Relaxed structures from a DFT study of S on As's site at the Ga core of the 90° Shockley partial in GaAs (F-43m)

They can include metastable forms and reference structures, such as a clean host or a free molecule. Learned potentials proposed many of the starting structures, and made any amorphous part.

The defect in the dipole's cell (As287Ga288S, charge +1), relaxed in r2SCAN:
576
Lattice="19.6274 -19.6999 0.0151 21.968 19.6999 -0.0305 0 0 16.0337" pbc="T T T"
As 20.433 -16.825 0.01
Ga 22.724 -15.996 0.01
As 15.68 -13.53 0.01
As 22.623 -13.539 0.007
Ga 18.002 -12.708 0.011
As 10.98 -10.252 0.021
As 17.969 -10.248 0.007
Ga 20.289 -9.435 0.005
As 20.324 -6.975 0.005
As 27.2 -6.991 -0.001
Ga 22.641 -6.154 0.002
Ga 29.504 -6.204 0.018
Ga 8.594 -6.121 0.016
As 8.5 -3.663 0.017
As 22.765 -3.694 0
As 29.562 -3.746 0.012
Ga 3.808 -2.868 0.014
Ga 18.195 -2.874 -0.001
Ga 25.084 -2.865 -0.007
As 18.542 -0.429 -0.002
Ga 1.104 0.416 0.021
As 35.446 2.827 0.003
As 21.138 2.868 -0.005
S 14.352 3.043 -0.007
Ga 23.472 3.71 -0.007
Ga 37.758 3.712 -0.013
Ga 16.636 3.761 0.004
As 30.601 6.105 0.03
As 16.69 6.188 0.007
As 23.582 6.163 -0.003
Ga 19.004 6.982 -0.002
Ga 25.913 6.977 0.002
Ga 32.939 6.959 -0.001
As 12.134 9.414 -0.013
As 19.016 9.429 0.003
As 25.947 9.437 -0.002
Ga 14.429 10.209 0.026
Ga 21.317 10.26 -0.006
Ga 28.273 10.26 0.01
As 21.277 12.715 -0.01
As 28.245 12.724 -0.006
Ga 16.688 13.465 -0.009
Ga 23.581 13.541 -0.013
As 23.471 15.997 -0.022
Ga 18.848 16.8 -0.02
As 3.446 -0.417 0.078
Ga 7.912 0.396 0.061
Ga 30.586 3.62 0.085
As 14.403 12.646 0.068
Ga 31.871 -3.017 0.216
Ga 13.855 0.625 0.259
As 32.429 -0.627 0.725
Ga 11.613 0.637 1.31
As 34.722 -0.616 1.742
As 12.238 -3.573 1.849
Ga 12.177 -6.057 1.942
As 28.79 -0.477 1.948
Ga 24.329 0.425 1.932
As 10.975 2.952 1.877
Ga 8.695 7.016 1.948
As 16.983 -16.815 2.011
Ga 19.288 -15.984 2.016
As 19.17 -13.531 2.012
As 26.043 -13.506 1.989
Ga 14.472 -12.744 2.016
Ga 21.476 -12.714 2.01
As 14.466 -10.261 2.009
As 21.439 -10.259 2.007
As 28.304 -10.256 1.989
Ga 30.612 -9.509 2.003
Ga 9.817 -9.391 2.029
Ga 16.801 -9.432 2.014
Ga 23.74 -9.434 2.007
As 30.605 -7.083 2.008
As 16.84 -6.962 2.017
As 23.768 -6.982 2.005
As 9.827 -6.898 2.015
Ga 19.178 -6.154 2.011
Ga 26.072 -6.176 2.001
As 5.022 -3.671 2.026
As 19.307 -3.693 2.016
As 26.166 -3.719 1.998
Ga 35.105 -3.035 2.008
Ga 21.645 -2.86 2.001
Ga 28.47 -2.935 2.013
Ga 14.676 -2.808 1.968
As 15.21 -0.383 2.042
As 21.974 -0.412 1.984
Ga 17.507 0.4 2.026
Ga 39.271 0.432 1.971
As 4.24 2.871 2
As 17.689 2.861 2.003
As 24.633 2.872 1.986
Ga 34.156 3.575 2.008
Ga 20.007 3.704 1.991
Ga 27.008 3.67 1.997
Ga 6.492 3.754 1.962
Ga 13.208 3.826 2.002
As 27.088 6.139 2
As 34.101 6.075 1.995
As 13.287 6.236 1.983
As 20.125 6.155 2.004
Ga 29.436 6.944 2.041
Ga 15.585 7 2.022
Ga 22.438 6.989 2.001
As 15.582 9.428 2.027
As 22.47 9.445 2.001
As 29.462 9.431 2.014
Ga 17.874 10.244 2.009
Ga 24.787 10.272 2.001
As 17.832 12.689 2.007
As 24.76 12.732 1.995
Ga 20.117 13.525 1.996
Ga 27.078 13.568 2.001
As 20.004 15.977 1.983
Ga 22.284 16.817 1.98
As 21.957 19.273 1.985
Ga 32.889 -6.302 2.116
Ga 7.342 -2.795 2.062
Ga 4.645 0.422 2.065
As 31.707 2.772 2.138
As 32.853 -3.872 2.24
As 7.031 -0.341 2.201
Ga 31.034 0.397 2.454
As 11.762 -0.359 3.621
Ga 11.184 -2.755 3.905
As 38.075 -0.429 3.914
Ga 27.646 0.404 3.903
Ga 35.692 0.416 3.88
Ga 9.863 3.811 3.937
As 9.847 6.237 3.94
As 20.442 -16.823 4.018
Ga 22.733 -15.994 4.022
As 15.677 -13.541 4.015
As 22.618 -13.544 4.015
Ga 18 -12.717 4.015
Ga 24.908 -12.721 4.009
As 10.981 -10.261 4.026
As 17.971 -10.257 4.013
As 24.864 -10.276 4.009
Ga 27.157 -9.478 4
Ga 13.304 -9.388 4.004
Ga 20.29 -9.441 4.011
As 20.327 -6.983 4.01
As 27.157 -7.045 4.006
As 13.323 -6.898 3.981
Ga 29.466 -6.337 4.012
Ga 22.64 -6.155 4.007
Ga 15.677 -6.104 4.015
Ga 8.672 -6.004 4.026
As 29.459 -3.922 4.002
As 36.236 -3.768 4.031
As 22.76 -3.699 4.003
As 15.772 -3.632 4.023
As 8.697 -3.494 4.029
Ga 3.783 -2.878 4.019
Ga 18.159 -2.85 4.015
Ga 25.075 -2.877 3.999
As 3.443 -0.423 4.018
As 25.347 -0.424 3.973
Ga 1.125 0.422 3.995
Ga 14.059 0.38 4.044
Ga 20.872 0.421 4.019
As 28.146 2.828 4.025
As 14.305 2.856 3.951
As 21.138 2.873 3.995
As 35.416 2.859 3.996
As 7.585 2.994 3.984
Ga 16.59 3.696 4.013
Ga 23.477 3.704 3.99
Ga 37.756 3.701 3.978
As 16.687 6.145 4.017
As 23.594 6.165 3.999
Ga 32.941 6.945 4.008
Ga 12.14 7.005 4.002
Ga 18.987 6.968 4.01
Ga 25.926 6.989 4.001
As 12.134 9.433 4.003
As 19.013 9.417 4.008
As 25.969 9.458 4
Ga 14.438 10.197 4.041
Ga 21.311 10.254 4.006
Ga 28.301 10.301 4.009
As 21.272 12.708 4
As 28.305 12.785 3.999
Ga 16.688 13.483 4.019
Ga 23.573 13.533 3.997
As 23.455 15.987 3.987
Ga 18.851 16.819 3.98
As 18.522 -0.406 4.074
Ga 30.569 3.612 4.133
As 30.596 6.098 4.073
As 14.422 12.624 4.079
Ga 31.667 -3.045 4.244
Ga 8.068 0.602 4.287
As 31.153 -0.64 4.772
Ga 10.307 0.595 5.32
As 28.849 -0.625 5.763
As 34.776 -0.48 5.927
Ga 39.25 0.421 5.929
As 10.945 2.916 5.907
As 16.962 -16.823 6.017
Ga 19.275 -15.995 6.021
As 19.161 -13.539 6.023
As 26.046 -13.506 6.024
Ga 14.509 -12.701 6.019
Ga 21.47 -12.723 6.021
As 21.431 -10.267 6.019
As 28.309 -10.262 6.001
As 14.484 -10.233 6.005
Ga 30.612 -9.492 6.027
Ga 9.817 -9.394 6.029
Ga 16.815 -9.42 6.014
Ga 23.732 -9.445 6.012
As 30.605 -7.062 6.037
As 16.851 -6.958 6.007
As 23.754 -6.995 6.014
As 9.827 -6.902 6.027
Ga 19.186 -6.151 6.012
Ga 26.058 -6.205 6.012
Ga 12.172 -6.052 6.004
As 26.126 -3.759 6.012
As 4.999 -3.7 6.014
As 19.314 -3.695 6.007
As 12.225 -3.562 6
Ga 28.425 -3.031 5.987
Ga 21.65 -2.863 6.008
Ga 35.078 -2.944 6.018
Ga 7.305 -2.813 6.014
As 21.985 -0.416 6.015
Ga 24.304 0.439 5.996
As 4.241 2.877 6.012
As 17.698 2.864 6.015
As 24.611 2.884 6.004
Ga 13.228 3.717 5.967
Ga 20.015 3.691 6.005
Ga 26.971 3.699 6
Ga 34.234 3.691 6.038
Ga 6.506 3.754 6.017
As 20.125 6.149 6.011
As 13.262 6.161 5.99
As 27.075 6.16 6.013
As 34.154 6.154 6.011
Ga 8.708 7.002 5.966
Ga 15.557 6.965 6.022
Ga 22.437 6.979 6.005
Ga 29.42 6.973 6.048
As 15.576 9.404 6.04
As 22.47 9.436 6.007
As 29.456 9.45 6.022
Ga 17.871 10.225 6.013
Ga 24.786 10.259 6.005
As 17.84 12.669 6.01
As 24.751 12.717 5.999
Ga 20.118 13.532 6.002
Ga 27.067 13.546 5.997
As 20.005 15.989 5.989
Ga 22.288 16.827 5.99
As 21.975 19.287 5.966
Ga 32.898 -6.291 6.093
Ga 14.636 -2.783 6.055
As 6.75 -0.402 6.094
Ga 4.469 0.414 6.055
Ga 17.325 0.418 6.071
As 32.866 -3.858 6.173
As 14.933 -0.332 6.196
As 31.907 2.824 6.153
Ga 32.55 0.442 6.461
As 10.2 -0.391 7.629
Ga 10.812 -2.779 7.909
As 25.503 -0.42 7.938
Ga 27.897 0.417 7.897
Ga 35.929 0.392 7.883
Ga 9.874 3.769 7.927
As 20.438 -16.824 8.027
Ga 22.731 -15.996 8.028
As 15.68 -13.529 8.027
As 22.626 -13.539 8.024
Ga 18.001 -12.706 8.028
Ga 24.908 -12.682 8.017
As 10.98 -10.251 8.038
As 17.967 -10.244 8.025
As 24.88 -10.238 8.017
Ga 13.313 -9.415 8.013
Ga 20.288 -9.432 8.023
Ga 27.183 -9.441 8.007
As 20.322 -6.973 8.023
As 27.202 -6.994 8.017
As 13.352 -6.94 7.988
Ga 22.639 -6.152 8.019
Ga 29.506 -6.21 8.035
Ga 8.594 -6.118 8.033
Ga 15.701 -6.139 8.016
As 29.563 -3.751 8.029
As 36.227 -3.794 8.005
As 8.502 -3.661 8.033
As 15.829 -3.681 8.011
As 22.761 -3.69 8.017
Ga 3.81 -2.865 8.031
Ga 18.188 -2.868 8.016
Ga 25.081 -2.863 8.01
As 18.534 -0.423 8.016
As 38.226 -0.435 7.966
Ga 1.107 0.417 8.039
Ga 20.855 0.423 8
As 35.446 2.828 8.02
As 7.635 2.876 7.999
As 21.14 2.872 8.013
As 28.178 2.857 7.983
As 14.362 2.998 8.005
Ga 23.471 3.71 8.01
Ga 37.758 3.713 8.005
Ga 16.642 3.756 8.016
As 30.6 6.106 8.047
As 9.843 6.201 7.962
As 16.715 6.188 8.023
As 23.582 6.164 8.014
Ga 12.137 6.978 7.992
Ga 19.008 6.997 8.015
Ga 25.913 6.978 8.019
Ga 32.938 6.959 8.016
As 12.136 9.407 8.003
As 19.026 9.441 8.019
As 25.947 9.438 8.015
Ga 14.429 10.207 8.043
Ga 21.323 10.268 8.011
Ga 28.273 10.261 8.027
As 21.281 12.722 8.007
As 28.246 12.725 8.01
Ga 16.688 13.466 8.008
Ga 23.585 13.545 8.004
As 23.473 16 7.995
Ga 18.849 16.8 7.997
As 3.449 -0.415 8.095
Ga 7.911 0.395 8.072
Ga 30.583 3.62 8.102
As 14.404 12.645 8.085
Ga 31.871 -3.018 8.233
Ga 13.888 0.616 8.283
As 32.428 -0.628 8.741
Ga 11.644 0.601 9.312
As 34.722 -0.617 9.759
As 12.238 -3.57 9.865
Ga 24.325 0.427 9.95
As 10.975 2.923 9.912
As 16.985 -16.814 10.028
Ga 19.29 -15.983 10.032
As 19.171 -13.531 10.028
As 26.049 -13.509 10.007
Ga 14.472 -12.742 10.032
Ga 21.477 -12.714 10.026
As 14.465 -10.259 10.025
As 21.439 -10.259 10.023
As 28.308 -10.264 10.007
Ga 30.616 -9.517 10.02
Ga 9.816 -9.39 10.046
Ga 16.799 -9.428 10.032
Ga 23.74 -9.434 10.022
As 30.607 -7.089 10.027
As 16.836 -6.956 10.038
As 23.768 -6.981 10.021
As 9.827 -6.898 10.032
Ga 19.175 -6.151 10.029
Ga 26.073 -6.176 10.016
Ga 12.176 -6.053 9.958
As 5.025 -3.67 10.043
As 19.302 -3.689 10.034
As 26.165 -3.719 10.013
Ga 35.105 -3.036 10.025
Ga 21.641 -2.857 10.019
Ga 28.469 -2.936 10.028
Ga 14.679 -2.81 9.995
As 28.79 -0.478 9.964
As 21.97 -0.408 10.002
Ga 17.502 0.411 10.046
Ga 39.273 0.433 9.988
As 4.247 2.871 10.019
As 17.718 2.868 10.018
As 24.628 2.874 10.008
Ga 34.155 3.575 10.025
Ga 20.02 3.703 10.02
Ga 27.004 3.671 10.016
Ga 6.502 3.751 9.98
Ga 13.209 3.822 9.985
As 27.086 6.139 10.017
As 34.101 6.076 10.011
As 13.275 6.237 10.017
As 20.13 6.156 10.018
Ga 8.705 7.006 9.963
Ga 15.577 6.991 10.022
Ga 22.438 6.991 10.019
As 15.583 9.423 10.042
As 22.473 9.448 10.017
As 29.462 9.431 10.031
Ga 17.873 10.245 10.023
Ga 24.789 10.273 10.018
As 17.832 12.69 10.023
As 24.761 12.733 10.012
Ga 20.117 13.526 10.013
Ga 27.08 13.57 10.017
As 20.005 15.979 10
Ga 22.285 16.818 9.997
As 21.959 19.274 10.003
Ga 32.889 -6.304 10.132
Ga 7.345 -2.794 10.079
As 15.213 -0.399 10.072
Ga 4.65 0.423 10.083
Ga 29.435 6.944 10.058
As 7.036 -0.34 10.219
As 31.706 2.772 10.154
As 32.853 -3.873 10.257
Ga 31.033 0.397 10.47
As 11.755 -0.368 11.643
Ga 11.186 -2.759 11.926
As 38.075 -0.429 11.931
Ga 27.646 0.404 11.918
Ga 35.692 0.416 11.896
Ga 9.876 3.794 11.944
As 20.443 -16.823 12.035
Ga 22.734 -15.995 12.038
As 15.677 -13.541 12.031
As 22.619 -13.545 12.031
Ga 18 -12.717 12.03
Ga 24.908 -12.722 12.023
As 10.981 -10.261 12.043
As 17.971 -10.257 12.029
As 24.864 -10.276 12.024
Ga 27.157 -9.478 12.012
Ga 13.304 -9.387 12.021
Ga 20.29 -9.441 12.027
As 20.327 -6.983 12.026
As 27.157 -7.046 12.021
As 13.322 -6.896 11.999
Ga 29.466 -6.337 12.027
Ga 22.64 -6.155 12.023
Ga 15.676 -6.101 12.042
Ga 8.672 -6.005 12.043
As 29.459 -3.922 12.017
As 36.236 -3.768 12.049
As 22.76 -3.699 12.018
As 8.698 -3.496 12.047
Ga 3.785 -2.878 12.035
Ga 25.074 -2.877 12.014
Ga 18.158 -2.849 12.037
As 3.447 -0.422 12.036
As 25.347 -0.423 11.989
Ga 1.128 0.422 12.013
Ga 20.873 0.421 12.041
As 28.146 2.828 12.041
As 14.3 2.858 11.98
As 21.137 2.874 12.029
As 35.416 2.859 12.012
As 7.59 2.997 12.014
Ga 16.587 3.695 12.007
Ga 23.477 3.705 12.018
Ga 37.756 3.701 11.994
As 16.685 6.144 12.024
As 9.849 6.225 11.963
As 23.593 6.165 12.018
Ga 32.941 6.945 12.025
Ga 12.136 7.005 12.017
Ga 18.986 6.968 12.019
Ga 25.926 6.989 12.019
As 12.133 9.433 12.032
As 19.013 9.417 12.023
As 25.969 9.458 12.018
Ga 21.311 10.254 12.021
Ga 28.301 10.301 12.027
As 21.272 12.708 12.017
As 28.305 12.785 12.016
Ga 16.688 13.482 12.035
Ga 23.574 13.534 12.013
As 23.456 15.987 12.004
Ga 18.851 16.819 11.997
As 15.77 -3.627 12.055
As 18.524 -0.405 12.091
Ga 14.05 0.383 12.055
Ga 30.569 3.612 12.149
As 30.596 6.098 12.089
Ga 14.438 10.196 12.052
As 14.422 12.623 12.096
Ga 31.668 -3.045 12.26
Ga 8.067 0.605 12.307
As 31.153 -0.64 12.787
Ga 10.307 0.578 13.341
As 28.85 -0.625 13.778
As 34.776 -0.48 13.944
Ga 39.249 0.421 13.945
As 10.952 2.902 13.947
As 16.961 -16.823 14.033
Ga 19.274 -15.995 14.037
As 19.161 -13.54 14.038
As 26.042 -13.504 14.042
Ga 14.509 -12.701 14.035
Ga 21.469 -12.723 14.036
As 21.43 -10.267 14.034
As 28.306 -10.258 14.017
As 14.485 -10.233 14.022
Ga 30.607 -9.485 14.045
Ga 9.818 -9.395 14.046
Ga 16.816 -9.423 14.031
Ga 23.731 -9.445 14.026
As 16.853 -6.962 14.026
As 23.754 -6.995 14.029
As 9.827 -6.903 14.045
Ga 19.188 -6.154 14.029
Ga 26.058 -6.205 14.027
Ga 12.174 -6.056 14.023
As 26.126 -3.759 14.027
As 4.998 -3.701 14.031
As 19.318 -3.698 14.024
As 12.223 -3.565 14.022
Ga 28.425 -3.03 14.002
Ga 21.654 -2.866 14.025
Ga 35.078 -2.944 14.035
Ga 7.305 -2.816 14.03
As 21.991 -0.419 14.033
Ga 24.309 0.437 14.014
As 4.237 2.876 14.031
As 17.664 2.861 14.032
As 24.617 2.882 14.025
Ga 13.214 3.734 13.953
Ga 20 3.694 14.034
Ga 26.975 3.699 14.018
Ga 6.499 3.756 14.036
As 20.12 6.149 14.025
As 13.269 6.167 14.025
As 27.077 6.159 14.03
As 34.155 6.153 14.028
Ga 8.702 7.007 13.975
Ga 15.564 6.972 14.024
Ga 22.436 6.978 14.022
As 22.467 9.434 14.023
As 29.456 9.45 14.039
Ga 17.871 10.223 14.027
Ga 24.784 10.257 14.022
As 17.839 12.668 14.027
As 24.75 12.715 14.016
Ga 20.117 13.53 14.019
Ga 27.066 13.545 14.014
As 20.005 15.987 14.006
Ga 22.287 16.826 14.006
As 21.975 19.286 13.982
As 30.603 -7.056 14.055
Ga 32.897 -6.291 14.109
Ga 14.628 -2.774 14.089
As 6.754 -0.404 14.115
Ga 4.471 0.413 14.075
Ga 17.334 0.413 14.09
Ga 34.235 3.691 14.054
Ga 29.421 6.973 14.066
As 15.575 9.407 14.055
As 32.866 -3.858 14.189
As 14.934 -0.303 14.216
As 31.908 2.824 14.168
Ga 32.55 0.442 14.477
As 10.207 -0.395 15.657
Ga 10.81 -2.787 15.933
Ga 27.9 0.417 15.914
Ga 35.929 0.391 15.899
Ga 9.859 3.791 15.934
Ga 24.903 -12.679 16.033
As 24.877 -10.236 16.033
Ga 13.314 -9.418 16.03
Ga 27.179 -9.437 16.022
As 13.354 -6.944 16.005
Ga 15.701 -6.142 16.032
As 36.227 -3.794 16.022
As 15.833 -3.682 16.028
As 25.508 -0.423 15.955
As 38.225 -0.436 15.982
Ga 20.862 0.418 16.016
As 7.63 2.877 16.017
As 28.184 2.856 15.999
As 9.834 6.217 15.977
Ga 12.126 6.989 16.011
